Relaxed structures: CaPbHf2O6

Biaxial strain was applied to CaPbHf2O6 in the (100) plane. Positive strain is tensile. Indices refer to the conventional cell of the ordered crystal (Imm2). The atoms and the rest of the lattice relaxed, so that the only stress is the imposed one.

CaPbHf2O6 (Imm2), +1% biaxial strain in the (100) plane, relaxed in r2SCAN:
{"group": "Imm2", "cell": {"a": 5.741, "b": 8.136, "c": 5.806}, "sites": [["Ca", "2a", 0, 0, 0.9997], ["Hf", "4d", 0, 0.2493, 0.4778], ["O", "2a", 0, 0, 0.5837], ["O", "2b", 0, 0.5, 0.4006], ["O", "8e", 0.2408, 0.1977, 0.2166], ["Pb", "2b", 0, 0.5, 0.9621]]}

CaPbHf2O6 (Imm2), +1% biaxial strain in the (100) plane, relaxed in PBEsol:
{"group": "Imm2", "cell": {"a": 5.72, "b": 8.103, "c": 5.787}, "sites": [["Ca", "2a", 0, 0, 0.0009], ["Hf", "4d", 0, 0.2491, 0.4781], ["O", "2a", 0, 0, 0.5865], ["O", "2b", 0, 0.5, 0.3987], ["O", "8e", 0.24, 0.1966, 0.2157], ["Pb", "2b", 0, 0.5, 0.9629]]}

CaPbHf2O6 (Imm2), +2% biaxial strain in the (100) plane, relaxed in r2SCAN:
{"group": "Imm2", "cell": {"a": 5.7, "b": 8.217, "c": 5.864}, "sites": [["Ca", "2a", 0, 0, 0.0002], ["Hf", "4d", 0, 0.2495, 0.4778], ["O", "2a", 0, 0, 0.58], ["O", "2b", 0, 0.5, 0.4022], ["O", "8e", 0.2415, 0.1983, 0.2172], ["Pb", "2b", 0, 0.5, 0.9616]]}

CaPbHf2O6 (Imm2), +2% biaxial strain in the (100) plane, relaxed in PBEsol:
{"group": "Imm2", "cell": {"a": 5.678, "b": 8.183, "c": 5.844}, "sites": [["Ca", "2a", 0, 0, 0.0014], ["Hf", "4d", 0, 0.2494, 0.4781], ["O", "2a", 0, 0, 0.5828], ["O", "2b", 0, 0.5, 0.4], ["O", "8e", 0.2407, 0.1971, 0.2162], ["Pb", "2b", 0, 0.5, 0.9629]]}

CaPbHf2O6 (Imm2), +3% biaxial strain in the (100) plane, relaxed in r2SCAN:
{"group": "Imm2", "cell": {"a": 5.661, "b": 8.297, "c": 5.921}, "sites": [["Ca", "2a", 0, 0, 0.0015], ["Hf", "4d", 0, 0.2498, 0.4778], ["O", "2a", 0, 0, 0.5758], ["O", "2b", 0, 0.5, 0.404], ["O", "8e", 0.2421, 0.199, 0.2176], ["Pb", "2b", 0, 0.5, 0.961]]}

CaPbHf2O6 (Imm2), +3% biaxial strain in the (100) plane, relaxed in PBEsol:
{"group": "Imm2", "cell": {"a": 5.638, "b": 8.264, "c": 5.901}, "sites": [["Ca", "2a", 0, 0, 0.0035], ["Hf", "4d", 0, 0.2497, 0.4781], ["O", "2a", 0, 0, 0.5782], ["O", "2b", 0, 0.5, 0.4013], ["O", "8e", 0.2413, 0.1978, 0.2165], ["Pb", "2b", 0, 0.5, 0.963]]}

CaPbHf2O6 (Imm2), +3% biaxial strain in the (100) plane, other dimensions held, relaxed in r2SCAN:
{"group": "Imm2", "cell": {"a": 5.783, "b": 8.297, "c": 5.921}, "sites": [["Ca", "2a", 0, 0, 0.002], ["Hf", "4d", 0, 0.2497, 0.4775], ["O", "2a", 0, 0, 0.5751], ["O", "2b", 0, 0.5, 0.407], ["O", "8e", 0.2423, 0.2, 0.2183], ["Pb", "2b", 0, 0.5, 0.9562]]}

CaPbHf2O6 (Imm2), +3% biaxial strain in the (100) plane, other dimensions held, relaxed in PBEsol:
{"group": "Imm2", "cell": {"a": 5.763, "b": 8.264, "c": 5.901}, "sites": [["Ca", "2a", 0, 0, 0.0047], ["Hf", "4d", 0, 0.2497, 0.478], ["O", "2a", 0, 0, 0.5771], ["O", "2b", 0, 0.5, 0.4033], ["O", "8e", 0.2413, 0.1989, 0.2169], ["Pb", "2b", 0, 0.5, 0.9597]]}
